Relaxed structures: Fd-3m Bi2Ru2O7(100) on Fm-3m Cu(100)

1 cell of Bi2Ru2O7(100) on 8 of Cu(100), with [01-1] along [001]; the film is strained by −1.7% and −1.7% in the plane and +2.1% along its normal. The learned potential PET-MAD placed the film on the substrate, for up to three pairs of terminations. DFT then relaxed up to 6 Å on each side of the interface, with the rest of the substrate held and the rest of the film rigid, and the same atoms of each slab alone.

The interface (10 Bi, 56 Cu, 35 O and 10 Ru atoms), relaxed in r2SCAN+rVV10:
111
Lattice="5.0479 5.0479 0 -5.0479 5.0479 0 0 0 38.4" pbc="T T F"
Cu 0 2.523 6.738
Cu -2.524 5.047 6.738
Cu 0 5.047 6.738
Cu 2.524 5.047 6.738
Cu -2.524 7.571 6.738
Cu 0 7.571 6.738
Cu 2.524 7.571 6.738
Cu 0 10.095 6.738
Cu 1.261 1.261 8.456
Cu -1.263 3.784 8.456
Cu 1.261 3.784 8.456
Cu 3.785 3.785 8.456
Cu -1.263 6.308 8.456
Cu 1.261 6.308 8.456
Cu 3.785 6.308 8.456
Cu 1.261 8.832 8.456
Cu 0.001 0.001 10.234
Cu -2.523 2.525 10.234
Cu 0.001 2.525 10.234
Cu 2.525 2.525 10.234
Cu -2.523 5.049 10.234
Cu 0.001 5.049 10.234
Cu 2.525 5.049 10.234
Cu 0.001 7.573 10.234
Cu -1.262 1.262 11.988
Cu 1.262 1.262 11.988
Cu -3.786 3.786 11.988
Cu -1.262 3.786 11.988
Cu 1.262 3.786 11.988
Cu 3.786 3.786 11.988
Cu -1.262 6.31 11.988
Cu 1.262 6.31 11.988
Cu -2.523 2.525 13.753
Cu 0.012 2.506 13.757
Cu 2.523 2.526 13.75
Cu -5.046 5.047 13.764
Cu 0.003 5.046 13.777
Cu 2.543 5.037 13.756
Cu -2.541 5.056 13.759
Cu -0.007 7.59 13.76
Cu -1.276 3.758 15.478
Cu 1.293 6.324 15.478
Cu -1.316 6.365 15.541
Cu -1.22 1.221 15.568
Cu 1.251 1.258 15.62
Cu 1.324 3.727 15.551
Cu -3.82 3.825 15.565
Cu 3.791 3.8 15.62
Cu 0.031 5.018 17.078
Cu -2.535 4.968 17.247
Cu 0.082 7.588 17.24
Cu -2.514 2.517 17.275
Cu -0.043 2.562 17.298
Cu 2.489 5.094 17.302
Cu 2.465 2.585 17.491
Cu -0.015 0.021 17.609
Bi -0.793 5.864 19.339
Ru -1.52 1.541 19.364
O -2.334 7.393 19.41
O -0.126 0.14 19.692
O -0.423 2.614 20.379
O -2.39 4.656 20.366
O 2.457 5.492 20.382
O 0.411 7.457 20.37
O 0.048 5.015 21.157
Bi -3.712 6.254 21.2
Bi -1.193 8.781 21.199
Ru -1.244 3.775 21.775
Ru 1.293 6.306 21.773
O -2.471 2.486 22.549
O -4.98 4.995 22.495
O 0.003 2.965 23.026
O -2.013 5.013 23.007
O 2.114 5.06 23.027
O 0.067 7.078 23.017
O -2.486 7.543 23.65
Bi -1.208 1.22 24.177
Bi -3.786 3.792 24.236
Ru 1.319 3.74 24.252
Ru -1.238 6.307 24.255
O 0.044 5.021 25.062
O -2.481 2.493 25.538
O 0.518 2.483 25.529
O -2.467 5.49 25.55
O -0.425 7.556 25.528
O 2.554 4.553 25.551
O -5.003 5.02 26.021
Ru -3.706 6.314 26.828
Ru -1.231 8.79 26.833
Bi -1.176 3.806 26.9
Bi 1.284 6.245 26.921
O -2.471 7.551 27.444
O 3.08 5.093 28.015
O 0.115 8.059 28.014
O 0.058 2.102 28.101
O -2.872 5.026 28.098
O 0.025 4.993 28.433
O 2.559 7.533 28.527
Ru -1.202 1.242 29.313
Ru -3.737 3.768 29.313
Bi 1.218 3.651 29.876
Bi -1.324 6.185 29.885
O -4.921 5.102 29.977
O 2.745 5.504 30.721
O 0.519 7.723 30.723
O -0.341 2.38 30.763
O -2.597 4.627 30.765
O 0.2 5.171 31.249
O -2.708 7.305 31.398
Ru 1.516 6.496 31.604
Bi -4.155 5.871 31.822

The strained slab of Fd-3m Bi2Ru2O7(100) alone (10 Bi, 35 O and 10 Ru atoms), relaxed in r2SCAN+rVV10:
55
Lattice="5.0479 5.0479 0 -5.0479 5.0479 0 0 0 25.92" pbc="T T F"
Bi -0.484 5.559 6.558
O -1.835 3.996 7.22
O 4.537 5.214 7.226
O -1.821 6.977 7.159
Ru -1.229 2.023 7.298
O 2.279 6.203 7.719
O 0.288 2.517 8.182
O 0.645 8.118 8.258
Bi -3.679 5.282 8.399
O 0.077 5.169 8.513
Bi -1.385 8.646 8.538
Ru -1.024 3.687 9.239
Ru 1.341 6.438 9.336
O -2.347 2.503 10.131
O -5.012 5.05 10.132
O -1.965 5.022 10.361
O 2.042 5.091 10.459
O 0.125 7.173 10.587
O -0.071 3.095 10.748
O -2.413 7.585 11.238
Bi -1.136 1.232 11.682
Bi -3.728 3.844 11.737
Ru 1.375 3.747 11.772
Ru -1.176 6.308 11.755
O 0.096 5.039 12.579
O 0.57 2.501 13.046
O -0.373 7.574 13.045
O -2.429 2.511 13.055
O 2.606 4.572 13.068
O -2.416 5.509 13.067
O -4.951 5.039 13.538
Ru -3.654 6.333 14.345
Bi -1.124 3.825 14.418
Bi 1.336 6.264 14.438
Ru -1.179 8.809 14.35
O -2.419 7.57 14.961
O 3.132 5.112 15.532
O 0.167 8.078 15.531
O 0.109 2.121 15.618
O -2.82 5.044 15.615
O 0.077 5.011 15.95
O -2.437 2.504 16.044
Ru -1.15 1.26 16.83
Ru -3.685 3.786 16.831
Bi 1.269 3.67 17.393
Bi -1.272 6.204 17.402
O -4.869 5.12 17.494
O 2.797 5.523 18.238
O 0.571 7.741 18.24
O -0.289 2.399 18.28
O -2.545 4.645 18.282
O 0.251 5.19 18.766
O -2.656 7.323 18.916
Ru 1.568 6.515 19.121
Bi -4.103 5.889 19.339
